Relaxed structures: P-3m1 BaMg2As2(0001) on Fm-3m BaF2(111)

1 cell of BaMg2As2(0001) on 1 of BaF2(111), with [2-1-10] along [10-1]; the film is strained by −2.6% and −2.6% in the plane and +1.6% along its normal. The learned potential PET-MAD placed the film on the substrate, for up to three pairs of terminations. DFT then relaxed up to 6 Å on each side of the interface, with the rest of the substrate held and the rest of the film rigid, and the same atoms of each slab alone.

The interface (6 As, 9 Ba, 12 F and 6 Mg atoms), relaxed in r2SCAN+rVV10:
33
Lattice="4.3524 0 0 -2.1762 3.7693 0 0 0 56" pbc="T T F"
F 2.177 3.768 6.537
Ba 2.173 1.251 7.362
F -0.001 2.509 8.27
F 2.177 1.258 10.006
Ba -0.005 2.512 10.916
F 0 0 11.817
F 0 2.513 13.594
Ba 0 0 14.482
F 2.176 1.256 15.37
F 0 0 17.147
Ba 2.176 1.256 18.036
F 0 2.513 18.924
F 2.176 1.256 20.701
Ba 0 2.512 21.595
F 0 0 22.488
F -0.001 2.514 24.275
Ba 4.351 0.002 25.17
F 2.174 1.258 26.019
Mg 2.175 1.258 28.001
As -0.001 0.001 28.691
Ba 0.002 2.512 30.884
As 2.181 1.255 33.039
Mg -2.172 3.768 33.855
Mg 2.18 1.255 35.758
As -2.172 3.768 36.574
Ba 0.004 2.511 38.734
As 2.181 1.255 40.894
Mg -2.172 3.768 41.711
Mg 2.18 1.255 43.613
As -2.172 3.768 44.43
Ba 0.006 2.516 46.576
As 2.177 1.254 48.804
Mg 2.176 3.768 49.438

The strained slab of P-3m1 BaMg2As2(0001) alone (6 As, 3 Ba and 6 Mg atoms), relaxed in r2SCAN+rVV10:
15
Lattice="4.3524 0 0 -2.1762 3.7693 0 0 0 34.56" pbc="T T F"
Mg 2.174 1.261 6.579
As -0.001 0.003 7.213
Ba -0.003 2.515 9.437
As 2.178 1.257 11.582
Mg 0.001 0 12.398
Mg 2.178 1.257 14.301
As 0.002 0.001 15.117
Ba 0.002 2.514 17.277
As 2.178 1.257 19.438
Mg 0.001 0 20.254
Mg 2.178 1.257 22.157
As 0.002 0.001 22.973
Ba 0.004 2.518 25.119
As 2.175 1.256 27.347
Mg 4.35 0.001 27.981
